Relaxed structures from a DFT study of MoCl5 adsorbed on Si(111), with one H on each top Si atom

They can include metastable forms and reference structures, such as a clean host or a free molecule. Learned potentials proposed many of the starting structures, and made any amorphous part.

A slab (Cl5H18MoSi54, net moment 1 μB), relaxed in r2SCAN+rVV10 with the first 27 atoms held:
78
Lattice="11.531 0 0 -5.7655 9.9862 0 0 0 31" pbc="T T F"
H 1.922 1.11 5
H 5.766 1.11 5
H 9.609 1.11 5
H 0 4.438 5
H 3.844 4.438 5
H 7.687 4.438 5
H -1.922 7.767 5
H 1.922 7.767 5
H 5.766 7.767 5
Si 1.922 1.11 6.496
Si 5.766 1.11 6.496
Si 9.609 1.11 6.496
Si 0 4.438 6.496
Si 3.844 4.438 6.496
Si 7.687 4.438 6.496
Si -1.922 7.767 6.496
Si 1.922 7.767 6.496
Si 5.766 7.767 6.496
Si 0 0 7.28
Si 3.844 0 7.28
Si 7.687 0 7.28
Si -1.922 3.329 7.28
Si 1.922 3.329 7.28
Si 5.766 3.329 7.28
Si -3.844 6.657 7.28
Si 0 6.657 7.28
Si 3.844 6.657 7.28
Si 0.004 0 9.628
Si 3.847 -0.001 9.627
Si -1.917 3.325 9.629
Si 1.925 3.327 9.632
Si 5.768 3.326 9.627
Si -3.84 6.655 9.623
Si 0.006 6.655 9.629
Si 3.846 6.654 9.628
Si 1.925 9.984 9.628
Si 0.001 2.219 10.432
Si 3.845 2.219 10.425
Si 7.688 2.219 10.421
Si -1.922 5.548 10.414
Si 1.923 5.547 10.432
Si 5.768 5.548 10.415
Si -3.843 8.874 10.415
Si 0 8.876 10.421
Si 3.845 8.876 10.417
Si 0.007 2.213 12.787
Si 3.848 2.216 12.775
Si 7.69 2.216 12.77
Si -1.919 5.546 12.76
Si 1.93 5.544 12.788
Si 5.773 5.545 12.761
Si -3.837 8.872 12.761
Si 0.004 8.876 12.77
Si 3.85 8.873 12.765
Si 1.93 1.098 13.539
Si 5.767 1.109 13.542
Si 9.607 1.105 13.536
Si -0.005 4.441 13.535
Si 3.857 4.436 13.54
Si 7.691 4.438 13.532
Si -1.92 7.764 13.532
Si 1.925 7.771 13.536
Si 5.77 7.764 13.53
H 1.945 1.065 15.028
H 5.771 1.106 15.035
H 9.584 1.088 15.029
H 3.894 4.44 15.028
H 7.693 4.442 15.026
H -0.047 4.465 15.024
H -1.923 7.76 15.026
H 1.928 7.799 15.029
H 5.77 7.765 15.024
Cl 0.082 2.125 17.02
Cl 2.039 5.523 17.019
Cl 3.257 2.558 17.166
Mo 1.386 3.637 18.072
Cl -0.536 4.744 18.742
Cl 2.05 3.253 20.152

A slab (Cl5H18MoSi54, net moment 1 μB), relaxed in r2SCAN+rVV10 with the first 27 atoms held:
78
Lattice="11.531 0 0 -5.7655 9.9862 0 0 0 31" pbc="T T F"
H 1.922 1.11 5
H 5.766 1.11 5
H 9.609 1.11 5
H 0 4.438 5
H 3.844 4.438 5
H 7.687 4.438 5
H -1.922 7.767 5
H 1.922 7.767 5
H 5.766 7.767 5
Si 1.922 1.11 6.496
Si 5.766 1.11 6.496
Si 9.609 1.11 6.496
Si 0 4.438 6.496
Si 3.844 4.438 6.496
Si 7.687 4.438 6.496
Si -1.922 7.767 6.496
Si 1.922 7.767 6.496
Si 5.766 7.767 6.496
Si 0 0 7.28
Si 3.844 0 7.28
Si 7.687 0 7.28
Si -1.922 3.329 7.28
Si 1.922 3.329 7.28
Si 5.766 3.329 7.28
Si -3.844 6.657 7.28
Si 0 6.657 7.28
Si 3.844 6.657 7.28
Si 3.846 0.002 9.631
Si -1.919 3.326 9.624
Si 1.928 3.325 9.63
Si 5.766 3.326 9.631
Si -3.841 6.656 9.626
Si 0.003 6.656 9.624
Si 3.847 6.656 9.628
Si -5.762 9.984 9.628
Si 1.925 9.984 9.629
Si -0.001 2.22 10.417
Si 3.844 2.219 10.442
Si 7.688 2.22 10.419
Si -1.92 5.547 10.413
Si 1.92 5.548 10.417
Si 5.767 5.548 10.421
Si -3.843 8.875 10.421
Si -0.001 8.875 10.419
Si 3.844 8.876 10.423
Si 0.003 2.218 12.764
Si 3.845 2.218 12.802
Si 7.693 2.218 12.768
Si -1.914 5.543 12.759
Si 1.925 5.546 12.764
Si 5.769 5.545 12.77
Si -3.839 8.875 12.77
Si 0.004 8.872 12.768
Si 3.847 8.874 12.774
Si 1.911 1.105 13.543
Si 5.776 1.103 13.537
Si 9.612 1.111 13.536
Si 0.003 4.436 13.535
Si 3.842 4.449 13.543
Si 7.694 4.44 13.53
Si -1.92 7.76 13.53
Si 1.922 7.764 13.536
Si 5.769 7.765 13.536
H 1.864 1.094 15.03
H 5.828 1.073 15.025
H 9.612 1.115 15.029
H -0.002 4.439 15.028
H 3.828 4.495 15.031
H 7.717 4.451 15.022
H -1.918 7.735 15.022
H 1.918 7.762 15.03
H 5.771 7.764 15.03
Cl 3.727 0.025 16.99
Cl 5.684 3.417 16.99
Cl 2.505 2.991 17.132
Mo 4.373 1.913 18.045
Cl 6.29 0.807 18.735
Cl 3.698 2.303 20.121

A slab (Cl5H18MoSi54, net moment 1 μB), relaxed in r2SCAN+rVV10 with the first 27 atoms held:
78
Lattice="11.531 0 0 -5.7655 9.9862 0 0 0 31" pbc="T T F"
H 1.922 1.11 5
H 5.766 1.11 5
H 9.609 1.11 5
H 0 4.438 5
H 3.844 4.438 5
H 7.687 4.438 5
H -1.922 7.767 5
H 1.922 7.767 5
H 5.766 7.767 5
Si 1.922 1.11 6.496
Si 5.766 1.11 6.496
Si 9.609 1.11 6.496
Si 0 4.438 6.496
Si 3.844 4.438 6.496
Si 7.687 4.438 6.496
Si -1.922 7.767 6.496
Si 1.922 7.767 6.496
Si 5.766 7.767 6.496
Si 0 0 7.28
Si 3.844 0 7.28
Si 7.687 0 7.28
Si -1.922 3.329 7.28
Si 1.922 3.329 7.28
Si 5.766 3.329 7.28
Si -3.844 6.657 7.28
Si 0 6.657 7.28
Si 3.844 6.657 7.28
Si 7.691 0 9.628
Si -1.92 3.326 9.628
Si 1.926 3.328 9.63
Si 5.768 3.327 9.63
Si -3.841 6.655 9.626
Si 0.004 6.655 9.626
Si 3.846 6.655 9.63
Si -5.762 9.984 9.627
Si -1.918 9.985 9.627
Si 0 2.218 10.419
Si 3.844 2.217 10.425
Si 7.687 2.219 10.427
Si -1.92 5.548 10.416
Si 1.921 5.549 10.428
Si 5.768 5.548 10.424
Si -3.842 8.876 10.416
Si 0.001 8.875 10.416
Si 3.845 8.877 10.42
Si 0.004 2.215 12.768
Si 3.847 2.21 12.777
Si 7.69 2.218 12.78
Si -1.917 5.545 12.762
Si 1.919 5.549 12.782
Si 5.775 5.55 12.775
Si -3.838 8.874 12.764
Si 0.006 8.873 12.762
Si 3.849 8.875 12.768
Si 1.92 1.104 13.538
Si 5.768 1.101 13.541
Si 9.612 1.108 13.537
Si -0.004 4.432 13.539
Si 3.847 4.438 13.515
Si 7.695 4.441 13.541
Si -1.918 7.765 13.53
Si 1.925 7.773 13.539
Si 5.77 7.771 13.538
H 1.911 1.09 15.03
H 5.764 1.073 15.032
H 9.618 1.105 15.031
H -0.027 4.42 15.03
H 3.846 4.442 15.005
H 7.716 4.458 15.033
H -1.917 7.764 15.024
H 1.924 7.797 15.031
H 5.777 7.784 15.029
Cl 5.667 3.364 17.033
Cl 2.004 5.477 17.042
Cl 2.69 2.433 17.55
Cl 4.983 6.408 17.532
Mo 3.838 4.422 17.883
Cl 3.845 4.428 20.081

A slab (Cl5H18MoSi54, net moment 1 μB), relaxed in r2SCAN+rVV10 with the first 27 atoms held:
78
Lattice="11.531 0 0 -5.7655 9.9862 0 0 0 31" pbc="T T F"
H 1.922 1.11 5
H 5.766 1.11 5
H 9.609 1.11 5
H 0 4.438 5
H 3.844 4.438 5
H 7.687 4.438 5
H -1.922 7.767 5
H 1.922 7.767 5
H 5.766 7.767 5
Si 1.922 1.11 6.496
Si 5.766 1.11 6.496
Si 9.609 1.11 6.496
Si 0 4.438 6.496
Si 3.844 4.438 6.496
Si 7.687 4.438 6.496
Si -1.922 7.767 6.496
Si 1.922 7.767 6.496
Si 5.766 7.767 6.496
Si 0 0 7.28
Si 3.844 0 7.28
Si 7.687 0 7.28
Si -1.922 3.329 7.28
Si 1.922 3.329 7.28
Si 5.766 3.329 7.28
Si -3.844 6.657 7.28
Si 0 6.657 7.28
Si 3.844 6.657 7.28
Si -1.918 3.329 9.629
Si 1.925 3.328 9.627
Si 5.768 3.327 9.628
Si -3.839 6.654 9.629
Si 0.002 6.656 9.632
Si 3.846 6.655 9.628
Si -5.762 9.984 9.623
Si -1.916 9.984 9.629
Si 1.924 9.983 9.628
Si 0.001 2.217 10.415
Si 3.844 2.219 10.421
Si 7.689 2.218 10.417
Si -1.921 5.547 10.433
Si 1.922 5.547 10.425
Si 5.765 5.548 10.421
Si -3.844 8.877 10.414
Si 0.001 8.876 10.432
Si 3.846 8.877 10.415
Si 0.006 2.216 12.761
Si 3.847 2.219 12.77
Si 7.693 2.216 12.765
Si -1.915 5.543 12.788
Si 1.926 5.546 12.775
Si 5.768 5.545 12.77
Si -3.841 8.875 12.759
Si 0.007 8.873 12.787
Si 3.85 8.874 12.762
Si 1.923 1.107 13.532
Si 5.768 1.114 13.536
Si 9.613 1.107 13.53
Si 0.008 4.428 13.541
Si 3.844 4.438 13.542
Si 7.685 4.434 13.537
Si -1.927 7.77 13.535
Si 1.934 7.766 13.54
Si 5.769 7.767 13.532
H 1.921 1.102 15.026
H 5.77 1.142 15.029
H 9.613 1.108 15.024
H 0.023 4.394 15.03
H 3.848 4.435 15.035
H 7.661 4.417 15.029
H -1.969 7.796 15.024
H 1.969 7.769 15.029
H 5.771 7.772 15.026
Cl -1.854 5.465 17.022
Cl 0.105 8.867 17.019
Cl 1.319 5.907 17.183
Mo -0.559 6.985 18.074
Cl -2.486 8.098 18.719
Cl 0.089 6.614 20.162
